Relaxed structures: Fd-3m C(110) on F-43m LuNiSb(110)

3 cells of C(110) on 1 of LuNiSb(110), with [1-1-2] along [1-10]; the film is strained by +0.6% and +0.6% in the plane and +0.0% along its normal. The learned potential PET-MAD placed the film on the substrate, for up to three pairs of terminations. DFT then relaxed up to 6 Å on each side of the interface, with the rest of the substrate held and the rest of the film rigid, and the same atoms of each slab alone.

The interface (C66H6Lu11Ni11Sb11), relaxed in r2SCAN+rVV10:
105
Lattice="4.3831 0 0 0 6.1986 0 0 0 51.2" pbc="T T F"
Sb 4.383 3.116 6.876
Lu 0 0.015 6.963
Ni 2.192 4.602 7.112
Lu 2.191 3.095 9.142
Sb 2.191 0.011 9.152
Ni 0 1.529 9.166
Ni 2.191 4.648 11.346
Sb 0 3.094 11.35
Lu 0 6.194 11.352
Sb 2.192 0 13.536
Ni 0 1.55 13.536
Lu 2.192 3.099 13.536
Lu 0 0 15.728
Sb 0 3.099 15.728
Ni 2.192 4.649 15.728
Sb 2.192 0 17.919
Ni 0 1.55 17.919
Lu 2.192 3.099 17.919
Lu 0 0 20.111
Sb 0 3.099 20.111
Ni 2.192 4.649 20.111
Sb 2.192 0 22.302
Ni 0 1.55 22.302
Lu 2.192 3.099 22.302
Sb 0.01 3.084 24.503
Ni 2.189 4.62 24.484
Lu 4.371 6.179 24.483
Sb 2.141 0.009 26.656
Ni 4.372 1.519 26.659
Lu 2.238 3.13 26.706
Sb 0.117 2.89 28.778
Lu 4.149 6.064 29.005
Ni 2.24 4.103 29.478
C 1.052 0.394 30.834
C 2.424 0.971 30.756
C 0.989 5.059 30.818
C 2.507 2.434 30.908
C 3.879 3.006 30.913
C 3.871 4.511 30.871
C 3.203 0.412 32.056
C 0.271 0.91 32.061
C 0.287 2.448 32.081
C 1.71 2.995 32.08
C 1.709 4.535 32.087
C 3.161 5.071 32.087
C 0.994 0.402 33.343
C 2.454 0.921 33.326
C 2.456 2.462 33.346
C 3.912 2.982 33.34
C 3.908 4.537 33.346
C 0.98 5.056 33.343
C 3.184 0.407 34.597
C 0.262 0.924 34.597
C 0.262 2.474 34.597
C 1.723 2.99 34.597
C 1.723 4.54 34.597
C 3.184 5.056 34.597
C 0.993 0.407 35.856
C 2.454 0.924 35.856
C 2.454 2.474 35.856
C 3.915 2.99 35.856
C 3.915 4.54 35.856
C 0.993 5.056 35.856
C 3.184 0.407 37.115
C 0.262 0.924 37.115
C 0.262 2.474 37.115
C 1.723 2.99 37.115
C 1.723 4.54 37.115
C 3.184 5.056 37.115
C 0.993 0.407 38.374
C 2.454 0.924 38.374
C 2.454 2.474 38.374
C 3.915 2.99 38.374
C 3.915 4.54 38.374
C 0.993 5.056 38.374
C 3.184 0.407 39.632
C 0.262 0.924 39.632
C 0.262 2.474 39.632
C 1.723 2.99 39.632
C 1.723 4.54 39.632
C 3.184 5.056 39.632
C 0.993 0.408 40.884
C 2.454 0.924 40.885
C 2.454 2.474 40.884
C 3.915 2.99 40.885
C 3.915 4.54 40.884
C 0.993 5.056 40.885
C 3.188 0.406 42.14
C 0.261 0.926 42.14
C 0.266 2.472 42.14
C 1.722 2.992 42.14
C 1.727 4.538 42.14
C 3.183 5.059 42.14
C 1.011 0.396 43.364
C 2.439 0.936 43.365
C 2.472 2.462 43.364
C 3.9 3.002 43.365
C 3.933 4.528 43.364
C 0.978 5.068 43.365
H 2.93 0.593 44.277
H 0.523 0.742 44.278
H 0.008 2.659 44.277
H 1.984 2.808 44.278
H 1.469 4.725 44.277
H 3.445 4.875 44.278

The strained slab of Fd-3m C(110) alone (C66H6), relaxed in r2SCAN+rVV10:
72
Lattice="4.3831 0 0 0 6.1986 0 0 0 26.88" pbc="T T F"
C 1.075 0.283 6.808
C 2.357 0.925 6.805
C 2.534 2.348 6.805
C 3.816 2.992 6.805
C 3.996 4.415 6.806
C 0.896 5.058 6.807
C 3.204 0.326 7.854
C 0.226 0.883 7.854
C 0.282 2.393 7.851
C 1.686 2.949 7.853
C 1.742 4.46 7.856
C 3.147 5.015 7.852
C 0.986 0.345 9.149
C 2.442 0.867 9.148
C 2.446 2.413 9.149
C 3.904 2.93 9.147
C 3.906 4.477 9.147
C 0.979 4.997 9.149
C 3.175 0.346 10.399
C 0.253 0.863 10.399
C 0.253 2.413 10.399
C 1.714 2.929 10.399
C 1.714 4.479 10.399
C 3.175 4.995 10.399
C 0.983 0.346 11.657
C 2.444 0.863 11.657
C 2.444 2.413 11.657
C 3.905 2.929 11.657
C 3.905 4.479 11.657
C 0.983 4.995 11.657
C 3.175 0.346 12.916
C 0.253 0.863 12.916
C 0.253 2.413 12.916
C 1.714 2.929 12.916
C 1.714 4.479 12.916
C 3.175 4.995 12.916
C 0.983 0.346 14.175
C 2.444 0.863 14.175
C 2.444 2.413 14.175
C 3.905 2.929 14.175
C 3.905 4.479 14.175
C 0.983 4.995 14.175
C 3.175 0.346 15.433
C 0.253 0.863 15.433
C 0.253 2.413 15.433
C 1.714 2.929 15.433
C 1.714 4.479 15.433
C 3.175 4.995 15.433
C 0.983 0.346 16.685
C 2.445 0.863 16.686
C 2.444 2.413 16.685
C 3.906 2.929 16.686
C 3.905 4.479 16.685
C 0.984 4.995 16.686
C 3.179 0.344 17.941
C 0.251 0.865 17.941
C 0.257 2.411 17.941
C 1.712 2.931 17.941
C 1.718 4.477 17.941
C 3.173 4.997 17.941
C 1.002 0.335 19.166
C 2.429 0.874 19.166
C 2.462 2.401 19.166
C 3.89 2.941 19.166
C 3.924 4.467 19.166
C 0.968 5.007 19.166
H 2.921 0.532 20.078
H 0.514 0.681 20.079
H 4.382 2.598 20.078
H 1.975 2.747 20.079
H 1.46 4.664 20.078
H 3.436 4.814 20.079
